Relaxed crystal structures

Ta2FeGe6 (Immm), relaxed in r2SCAN:
{"group": "Immm", "cell": {"a": 3.366, "b": 9.989, "c": 8.298}, "sites": [["Fe", "2a", 0, 0, 0], ["Ta", "4g", 0, 0.3337, 0], ["Ge", "4i", 0, 0, 0.3372], ["Ge", "8l", 0, 0.3389, 0.3383]]}

FeCo3Ge4 (R3), relaxed in r2SCAN:
{"group": "R3", "cell": {"a": 6.534, "c": 7.995}, "sites": [["Fe", "3a", 0, 0, 0.136], ["Co", "9b", 0.08, -0.3447, 0.2912], ["Ge", "3a", 0, 0, 0.8426], ["Ge", "9b", 0.2741, 0.0491, 0.3882]]}

FeNi3Ge4 (Pm), relaxed in r2SCAN:
{"group": "Pm", "cell": {"a": 5.384, "b": 3.366, "c": 5.897, "beta": 89.86}, "sites": [["Fe", "1a", 0.005, 0, 0.19], ["Ni", "1a", 0.5051, 0, 0.3049], ["Ni", "1b", 0.4937, 0.5, 0.6941], ["Ni", "1b", 0.9972, 0.5, 0.8069], ["Ge", "1a", 0.1881, 0, 0.5767], ["Ge", "1a", 0.6925, 0, 0.918], ["Ge", "1b", 0.3076, 0.5, 0.0812], ["Ge", "1b", 0.808, 0.5, 0.4205]]}

W2FeGe6 (Immm), relaxed in r2SCAN:
{"group": "Immm", "cell": {"a": 3.327, "b": 9.909, "c": 8.11}, "sites": [["Fe", "2a", 0, 0, 0], ["W", "4g", 0, 0.3368, 0], ["Ge", "4i", 0, 0, 0.3352], ["Ge", "8l", 0, 0.3344, 0.3404]]}

Fe3NiGe6 (P-4c2), relaxed in r2SCAN:
{"group": "P-4c2", "cell": {"a": 5.6, "c": 9.017}, "sites": [["Fe", "2b", 0.5, 0.5, 0.25], ["Ni", "2c", 0, 0, 0], ["Fe", "4i", 0, 0.5, 0.1249], ["Ge", "4e", 0.1827, 0.1827, 0.25], ["Ge", "8j", 0.2156, 0.3444, 0.9136]]}
